Relaxed surfaces of LaBO3 (Pnma)

Miller indices refer to the conventional cell with roughly a = 5.8 Å, b = 5.1 Å, c = 8.2 Å. A slab's termination, or an adsorbate's site, needn't be the most stable one. Unless it was free, the lattice is the bulk crystal's, which may come from another functional.

A (101) slab (12 B, 12 La and 36 O atoms), relaxed in r2SCAN+rVV10:
60
Lattice="5.1014 0 0 0 10.0871 0 0 0 29.0615" pbc="T T F"
O 0.056 1.826 7.929
O 2.495 1.826 7.929
B 1.275 1.321 8.275
La 3.826 9.813 8.381
O 2.652 7.666 8.685
O 5 7.666 8.685
B 3.826 7.013 8.927
O 1.275 0.143 9.026
La 3.826 3.465 9.064
O 1.275 4.173 9.611
O 3.826 5.791 9.576
La 1.275 6.533 10.362
B 1.275 3.151 10.519
O 3.826 9.99 10.693
O 0.093 2.578 10.93
O 2.458 2.578 10.93
B 3.826 8.764 11.335
La 1.275 0.292 11.471
O 2.639 8.203 11.712
O 5.013 8.203 11.712
O 0.084 5.248 12.491
O 2.467 5.248 12.491
B 1.275 4.719 12.914
La 3.826 3.098 12.96
O 2.641 0.807 13.466
O 5.011 0.807 13.466
O 1.275 3.57 13.681
La 3.826 6.966 13.656
B 3.826 0.215 13.837
O 1.275 7.58 14.405
O 3.826 9.21 14.657
B 1.275 6.488 15.225
O 3.826 3.132 15.381
La 1.275 9.824 15.405
O 0.09 5.896 15.595
O 2.461 5.896 15.595
B 3.826 1.983 16.148
La 1.275 3.605 16.102
O 2.635 1.455 16.57
O 5.017 1.455 16.57
O 0.088 8.587 17.349
O 2.462 8.587 17.349
La 3.826 6.411 17.59
B 1.275 8.026 17.727
O 2.644 4.125 18.132
O 5.008 4.125 18.132
O 1.275 6.8 18.369
B 3.826 3.552 18.543
La 3.826 0.17 18.699
O 1.275 0.912 19.485
O 3.826 2.53 19.45
La 1.275 3.238 19.997
O 3.826 6.56 20.035
B 1.275 9.777 20.134
O 0.102 9.124 20.376
O 2.449 9.124 20.376
La 1.275 6.977 20.681
B 3.826 5.381 20.787
O 2.607 4.877 21.133
O 5.045 4.877 21.133

A (210) slab (20 B, 20 La and 60 O atoms), relaxed in r2SCAN+rVV10:
100
Lattice="8.2428 0 0 0 11.7433 0 0 0 27.2807" pbc="T T F"
O 2.703 4.858 7.917
O 1.419 10.73 7.917
O 6.928 1.798 8.179
La 0.69 3.379 8.249
O 5.436 7.67 8.179
La 3.431 9.251 8.249
B 2.168 0.045 8.373
B 1.954 5.917 8.373
O 0.623 5.767 8.631
O 3.498 11.638 8.631
B 6.139 2.779 8.728
B 6.225 8.651 8.728
O 1.529 1.209 8.779
O 4.788 2.874 8.781
O 2.592 7.081 8.779
O 7.576 8.746 8.781
La 4.792 5.502 9.176
La 7.572 11.374 9.176
O 6.829 3.888 9.278
O 5.535 9.759 9.278
La 3.502 1.757 10.424
O 1.481 3.435 10.443
La 0.619 7.628 10.424
O 2.64 9.307 10.443
O 5.632 0.311 10.746
O 6.732 6.182 10.746
B 2.163 4.526 10.951
O 3.528 4.539 10.97
O 0.594 10.411 10.97
B 1.959 10.398 10.951
O 7.682 1.414 11.204
O 4.682 7.286 11.204
B 6.319 1.354 11.312
B 6.045 7.226 11.312
O 1.446 5.53 11.544
O 2.676 11.402 11.544
La 7.522 4.08 11.749
La 4.842 9.952 11.749
O 5.617 2.391 11.876
O 6.747 8.262 11.876
O 2.695 2.037 12.862
O 1.427 7.909 12.862
La 0.706 0.395 13.049
La 3.415 6.267 13.049
O 5.559 4.76 13.255
O 6.805 10.632 13.255
B 1.999 3.079 13.417
B 2.123 8.951 13.417
O 0.628 3.045 13.498
O 3.494 8.916 13.498
O 7.615 5.82 13.783
O 4.749 11.691 13.783
B 6.244 5.785 13.864
B 6.12 11.657 13.864
O 2.684 4.104 14.025
O 1.438 9.976 14.025
La 4.828 2.598 14.231
La 7.537 8.469 14.231
O 6.816 0.956 14.419
O 5.548 6.827 14.419
O 1.496 0.602 15.405
O 2.626 6.474 15.405
La 0.721 4.785 15.532
La 3.401 10.656 15.532
O 6.797 3.334 15.737
O 5.567 9.206 15.737
B 2.198 1.639 15.968
B 1.924 7.511 15.968
O 3.561 1.578 16.077
O 0.56 7.45 16.077
O 4.715 4.326 16.311
B 6.08 4.338 16.33
B 6.284 10.21 16.33
O 7.649 10.197 16.311
O 1.511 2.682 16.535
O 2.611 8.554 16.535
O 6.762 5.429 16.838
O 5.602 11.301 16.838
La 7.624 1.236 16.857
La 4.74 7.108 16.857
O 1.414 4.977 18.002
O 2.708 10.849 18.002
La 3.45 3.362 18.104
La 0.671 9.234 18.104
O 0.667 0.119 18.5
O 5.65 1.784 18.501
O 3.455 5.99 18.5
O 6.714 7.655 18.501
B 2.018 0.213 18.553
O 7.62 3.098 18.65
B 2.104 6.085 18.553
O 4.745 8.969 18.65
B 6.289 2.947 18.908
B 6.075 8.819 18.908
La 7.553 5.486 19.032
La 4.812 11.357 19.032
O 2.807 1.194 19.101
O 1.315 7.066 19.101
O 5.54 4.007 19.364
O 6.824 9.878 19.364

A (211) slab (20 B, 20 La and 60 O atoms), relaxed in r2SCAN+rVV10:
100
Lattice="9.6937 0 0 4.3244 10.4439 0 0 0 27.6349" pbc="T T F"
O 4.746 5.897 8.045
O 6.02 1.34 8.105
O 8.492 1.398 8.181
B 7.233 1.818 8.487
B 4.675 7.151 8.581
O 2.526 0.213 8.805
La 4.943 3.805 8.754
La 9.428 3.677 8.856
O 3.478 7.792 8.893
O 5.788 7.891 8.957
O 10.541 5.814 9.113
O 8.176 5.738 9.195
O 7.172 3.005 9.295
B 9.333 6.459 9.293
La 4.434 10.003 9.334
B 2.525 1.45 9.364
La 9.211 10.184 9.494
O 1.353 2.126 9.62
O 3.701 2.014 9.827
O 9.316 7.757 9.784
O 11.681 9.665 10.178
O 3.393 4.865 10.514
O 5.745 4.892 10.729
La 11.779 7.24 10.744
La 6.944 7.226 10.892
B 7.354 0.316 11.001
B 4.518 5.46 11.021
O 9.505 3.765 11.209
O 6.134 0.867 11.36
O 8.515 0.94 11.362
O 5.504 9.509 11.44
O 7.894 9.581 11.465
O 4.471 6.647 11.674
B 6.671 10.136 11.773
La 2.244 3.187 11.852
La 7.087 3.188 11.86
B 9.512 4.992 11.864
O 8.311 5.536 12.223
O 10.694 5.542 12.255
O 2.313 0.835 12.534
O 4.676 2.756 12.678
O 10.342 8.538 12.87
O 12.725 8.543 12.976
La 4.769 0.375 13.443
B 4.643 3.906 13.424
B 11.514 9.065 13.357
La 9.616 0.333 13.488
O 6.857 7.455 13.494
O 3.437 4.473 13.74
O 5.813 4.551 13.734
O 8.205 2.656 13.901
O 10.581 2.733 13.895
La 4.402 6.874 14.147
O 11.486 10.196 14.14
B 9.375 3.301 14.211
La 9.249 6.832 14.192
B 6.828 8.586 14.278
O 5.618 9.108 14.659
O 8.001 9.113 14.765
O 9.342 4.451 14.957
O 11.705 6.372 15.101
O 3.324 1.665 15.38
O 5.707 1.671 15.412
B 4.506 2.215 15.771
La 2.081 4.02 15.783
La 6.931 4.019 15.775
B 11.672 7.514 15.862
O 9.548 0.56 15.96
O 10.448 8.069 16.17
O 12.839 8.142 16.195
O 5.503 6.267 16.273
O 7.884 6.34 16.275
O 4.513 3.442 16.426
B 9.5 1.747 16.614
B 6.664 6.891 16.634
La 11.398 10.425 16.742
O 8.273 2.315 16.906
La 6.564 10.411 16.891
O 10.625 2.342 17.121
O 6.661 7.986 17.456
O 10.317 5.193 17.808
O 9.026 9.894 17.851
O 2.971 5.081 18.015
La 9.131 7.467 18.141
B 4.685 0.748 18.342
O 6.846 4.202 18.34
B 11.493 5.757 18.271
La 4.214 7.648 18.301
O 5.842 1.469 18.44
O 3.477 1.393 18.522
O 12.555 9.76 18.678
O 5.17 9.859 18.742
La 4.59 3.53 18.779
O 11.492 6.994 18.83
La 9.075 3.402 18.88
B 9.343 0.056 19.054
B 6.786 5.389 19.148
O 5.526 5.809 19.454
O 7.998 5.867 19.53
O 9.273 1.31 19.59

A (011) slab (12 B, 12 La and 36 O atoms), relaxed in r2SCAN+rVV10:
60
Lattice="5.8143 0 0 0 9.6937 0 0 0 27.2169" pbc="T T F"
O 3.639 2.458 7.883
O 5.083 7.305 7.883
La 4.33 0 8.065
La 4.392 4.846 8.065
O 0.481 1.15 8.586
O 0.499 3.606 8.637
O 2.426 5.997 8.586
O 2.408 8.453 8.637
B 0.491 2.363 9.218
B 3.45 2.447 9.231
B 2.416 7.21 9.218
B 5.272 7.294 9.231
O 3.411 1.255 9.932
O 5.31 6.102 9.932
O 3.487 3.614 9.977
O 5.235 8.461 9.977
O 0.538 2.333 10.616
O 2.369 7.18 10.616
La 1.437 4.761 10.718
La 1.47 9.608 10.718
La 4.418 2.246 12.157
La 4.304 7.093 12.157
O 5.28 4.715 12.267
O 3.442 9.562 12.267
O 2.354 3.356 12.838
O 0.553 8.202 12.838
O 0.508 0.882 12.952
O 2.399 5.729 12.952
B 2.418 4.505 13.577
B 5.326 4.666 13.64
B 0.489 9.352 13.577
B 3.396 9.513 13.64
O 5.306 3.442 14.265
O 3.415 8.289 14.265
O 3.461 0.969 14.379
O 5.261 5.816 14.379
O 2.373 4.457 14.95
O 0.534 9.303 14.95
La 1.397 2.079 15.06
La 1.51 6.925 15.06
La 4.344 4.41 16.499
La 4.377 9.257 16.499
O 5.276 1.991 16.601
O 3.446 6.838 16.601
O 2.328 0.71 17.24
O 0.579 5.557 17.24
O 2.403 3.069 17.285
O 0.504 7.916 17.285
B 2.365 1.877 17.986
B 5.324 1.961 17.999
B 0.542 6.724 17.986
B 3.398 6.808 17.999
O 5.316 0.718 18.58
O 5.333 3.174 18.631
O 3.406 5.565 18.58
O 3.388 8.021 18.631
La 1.484 4.325 19.152
La 1.423 9.172 19.152
O 2.176 1.866 19.333
O 0.731 6.713 19.333

A (001) slab (8 B, 8 La and 24 O atoms), relaxed in r2SCAN+rVV10:
40
Lattice="5.1014 0 0 0 5.8143 0 0 0 30.9123" pbc="T T F"
O 1.275 2.094 7.763
La 3.826 1.341 8.143
O 0.054 5.352 8.772
O 2.497 5.352 8.772
B 1.275 2.373 9.08
B 1.275 5.323 9.393
O 0.095 2.42 9.823
O 2.455 2.42 9.823
La 3.826 4.333 10.672
O 1.275 5.216 10.779
O 3.826 0.627 11.926
La 1.275 1.494 12.02
O 2.641 3.412 12.811
O 5.011 3.412 12.811
B 3.826 0.511 13.293
B 3.826 3.395 13.506
O 2.641 0.517 13.986
O 5.011 0.517 13.986
La 1.275 4.402 14.759
O 3.826 3.491 14.871
O 1.275 2.323 16.041
La 3.826 1.412 16.153
O 0.091 5.298 16.926
O 2.46 5.298 16.926
B 1.275 2.42 17.406
B 1.275 5.303 17.619
O 0.091 2.402 18.101
O 2.46 2.402 18.101
La 3.826 4.32 18.892
O 1.275 5.188 18.986
O 3.826 0.598 20.134
La 1.275 1.481 20.24
O 2.646 3.395 21.09
O 5.006 3.395 21.09
B 3.826 0.492 21.519
B 3.826 3.441 21.832
O 2.604 0.462 22.141
O 5.048 0.462 22.141
La 1.275 4.473 22.769
O 3.826 3.72 23.149

A (101) slab (20 B, 20 La and 60 O atoms), relaxed in r2SCAN+rVV10 with the first 40 atoms held:
100
Lattice="5.1014 0 0 0 10.0871 0 0 0 38.5639" pbc="T T F"
O 3.826 9.222 14.651
B 1.275 6.499 15.264
La 1.275 9.823 15.349
O 3.826 3.187 15.35
O 0.091 5.918 15.645
O 2.46 5.918 15.645
B 3.826 2.024 16.07
La 1.275 3.643 16.151
O 2.642 1.47 16.49
O 5.01 1.47 16.49
O 0.091 8.584 17.322
O 2.46 8.584 17.322
La 3.826 6.411 17.662
B 1.275 8.03 17.742
O 2.642 4.136 18.167
O 5.01 4.136 18.167
La 3.826 0.231 18.464
B 3.826 3.555 18.548
O 1.275 6.867 18.462
O 1.275 0.832 19.162
O 3.826 2.487 19.402
B 1.275 9.851 20.016
La 1.275 3.088 20.1
O 3.826 6.539 20.102
O 0.091 9.269 20.397
O 2.46 9.269 20.397
B 3.826 5.376 20.822
La 1.275 6.994 20.902
O 2.642 4.822 21.241
O 5.01 4.822 21.241
O 0.091 1.848 22.074
O 2.46 1.848 22.074
La 3.826 9.763 22.413
B 1.275 1.294 22.494
O 2.642 7.488 22.918
O 5.01 7.488 22.918
O 1.275 0.131 23.213
La 3.826 3.582 23.215
B 3.826 6.906 23.299
O 1.275 4.183 23.913
O 0.056 1.819 7.917
O 2.495 1.819 7.917
B 1.275 1.313 8.259
La 3.826 9.798 8.373
O 2.652 7.655 8.699
O 5 7.655 8.699
B 3.826 7.003 8.944
O 1.275 0.131 9.007
La 3.826 3.462 9.046
O 1.275 4.174 9.595
O 3.826 5.783 9.597
La 1.275 6.526 10.38
B 1.275 3.151 10.502
O 3.826 9.974 10.682
O 0.093 2.578 10.912
O 2.458 2.578 10.912
B 3.826 8.756 11.341
La 1.275 0.285 11.445
O 2.639 8.2 11.725
O 5.013 8.2 11.725
O 0.085 5.247 12.509
O 2.466 5.247 12.509
La 3.826 3.106 12.94
B 1.275 4.716 12.937
O 2.642 0.803 13.436
O 5.01 0.803 13.436
O 1.275 3.57 13.702
La 3.826 6.957 13.688
B 3.826 0.216 13.812
O 1.275 7.57 14.411
O 3.826 5.836 24.153
B 1.275 3.103 24.752
La 1.275 6.448 24.876
O 3.826 9.836 24.862
O 0.091 2.516 25.128
O 2.46 2.516 25.128
La 1.275 0.213 25.624
B 3.826 8.69 25.627
O 2.635 8.159 26.055
O 5.017 8.159 26.055
O 0.088 5.206 26.839
O 2.463 5.206 26.839
La 3.826 3.034 27.119
B 1.275 4.65 27.223
O 2.644 0.74 27.651
O 5.008 0.74 27.651
O 1.275 3.432 27.882
B 3.826 0.167 28.062
La 3.826 6.88 28.184
O 1.275 7.623 28.967
O 3.826 9.231 28.969
La 1.275 9.944 29.518
O 3.826 3.187 29.557
B 1.275 6.403 29.62
O 0.101 5.751 29.865
O 2.449 5.751 29.865
La 1.275 3.608 30.191
B 3.826 2.005 30.305
O 2.606 1.5 30.647
O 5.046 1.5 30.647

A (210) slab (28 B, 28 La and 84 O atoms), relaxed in r2SCAN+rVV10 with the first 52 atoms held:
140
Lattice="8.2428 0 0 0 11.7433 0 0 0 32.3323" pbc="T T F"
O 5.576 4.767 13.236
O 6.788 10.639 13.236
B 1.972 3.08 13.437
B 2.149 8.952 13.437
O 0.607 3.039 13.509
O 3.515 8.911 13.509
B 6.271 5.784 13.843
O 7.636 5.825 13.772
O 4.728 11.697 13.772
B 6.093 11.656 13.843
O 2.667 4.097 14.044
O 1.455 9.969 14.044
La 4.817 2.623 14.239
La 7.547 8.495 14.239
O 6.788 0.953 14.409
O 5.576 6.825 14.409
O 1.455 0.6 15.397
O 2.667 6.472 15.397
La 0.696 4.802 15.568
La 3.426 10.673 15.568
O 6.788 3.328 15.762
O 5.576 9.2 15.762
B 2.149 1.641 15.963
O 3.515 1.6 16.034
O 0.607 7.472 16.034
B 1.972 7.512 15.963
O 4.728 4.386 16.298
O 7.636 10.257 16.298
B 6.093 4.345 16.369
B 6.271 10.217 16.369
O 1.455 2.658 16.57
O 2.667 8.529 16.57
La 7.547 1.184 16.764
La 4.817 7.056 16.764
O 6.788 5.386 16.935
O 5.576 11.257 16.935
O 1.455 5.032 17.923
O 2.667 10.904 17.923
La 3.426 3.362 18.094
La 0.696 9.234 18.094
O 5.576 1.889 18.288
O 6.788 7.76 18.288
B 1.972 0.201 18.489
B 2.149 6.073 18.489
O 0.607 0.161 18.56
O 3.515 6.032 18.56
O 7.636 2.946 18.824
O 4.728 8.818 18.824
B 6.271 2.906 18.895
B 6.093 8.777 18.895
O 2.667 1.218 19.096
O 1.455 7.09 19.096
O 2.704 4.859 7.918
O 1.417 10.731 7.918
O 6.928 1.798 8.178
La 0.692 3.38 8.244
O 5.437 7.67 8.178
La 3.429 9.252 8.244
B 2.167 0.047 8.376
B 1.954 5.919 8.376
O 0.625 5.767 8.635
O 3.497 11.638 8.635
B 6.139 2.779 8.727
B 6.225 8.65 8.727
O 1.528 1.21 8.782
O 4.788 2.873 8.786
O 2.594 7.082 8.782
O 7.576 8.745 8.786
La 4.795 5.504 9.177
La 7.569 11.375 9.177
O 6.831 3.888 9.274
O 5.533 9.76 9.274
La 3.502 1.759 10.431
O 1.483 3.436 10.439
La 0.62 7.631 10.431
O 2.638 9.308 10.439
O 5.629 0.312 10.745
O 6.735 6.183 10.745
B 2.166 4.524 10.95
O 3.531 4.535 10.973
O 0.591 10.407 10.973
B 1.956 10.396 10.95
O 7.68 1.412 11.205
O 4.684 7.284 11.205
B 6.316 1.353 11.315
B 6.048 7.225 11.315
O 1.45 5.529 11.543
O 2.671 11.401 11.543
La 7.528 4.076 11.742
La 4.836 9.947 11.742
O 5.616 2.39 11.88
O 6.749 8.262 11.88
O 2.673 2.045 12.866
O 1.448 7.916 12.866
La 0.715 0.39 13.042
La 3.407 6.261 13.042
La 7.528 5.596 19.29
La 4.836 11.468 19.29
O 5.57 3.941 19.466
O 6.795 9.813 19.466
O 2.627 3.596 20.452
O 1.494 9.467 20.452
La 0.715 1.91 20.59
La 3.407 7.782 20.59
O 6.793 0.456 20.789
O 5.571 6.328 20.789
B 1.926 4.632 21.018
B 2.195 10.504 21.018
O 0.562 4.573 21.128
O 3.559 10.445 21.128
O 4.712 1.451 21.359
B 6.077 1.462 21.382
B 6.287 7.333 21.382
O 7.652 7.322 21.359
O 2.614 5.674 21.587
O 1.507 11.546 21.587
O 6.76 2.55 21.893
La 4.741 4.227 21.901
O 5.604 8.421 21.893
La 7.623 10.098 21.901
O 1.412 2.098 23.058
O 2.71 7.969 23.058
La 3.448 0.482 23.156
La 0.673 6.354 23.156
O 3.454 3.112 23.547
O 6.715 4.775 23.55
O 0.667 8.984 23.547
O 5.649 10.647 23.55
B 2.104 3.207 23.605
B 2.018 9.079 23.605
O 7.618 0.219 23.697
O 4.746 6.09 23.697
B 6.288 0.067 23.956
B 6.076 5.939 23.956
La 7.55 2.606 24.088
La 4.814 8.477 24.088
O 1.315 4.188 24.155
O 2.806 10.059 24.155
O 5.539 1.126 24.414
O 6.825 6.998 24.414
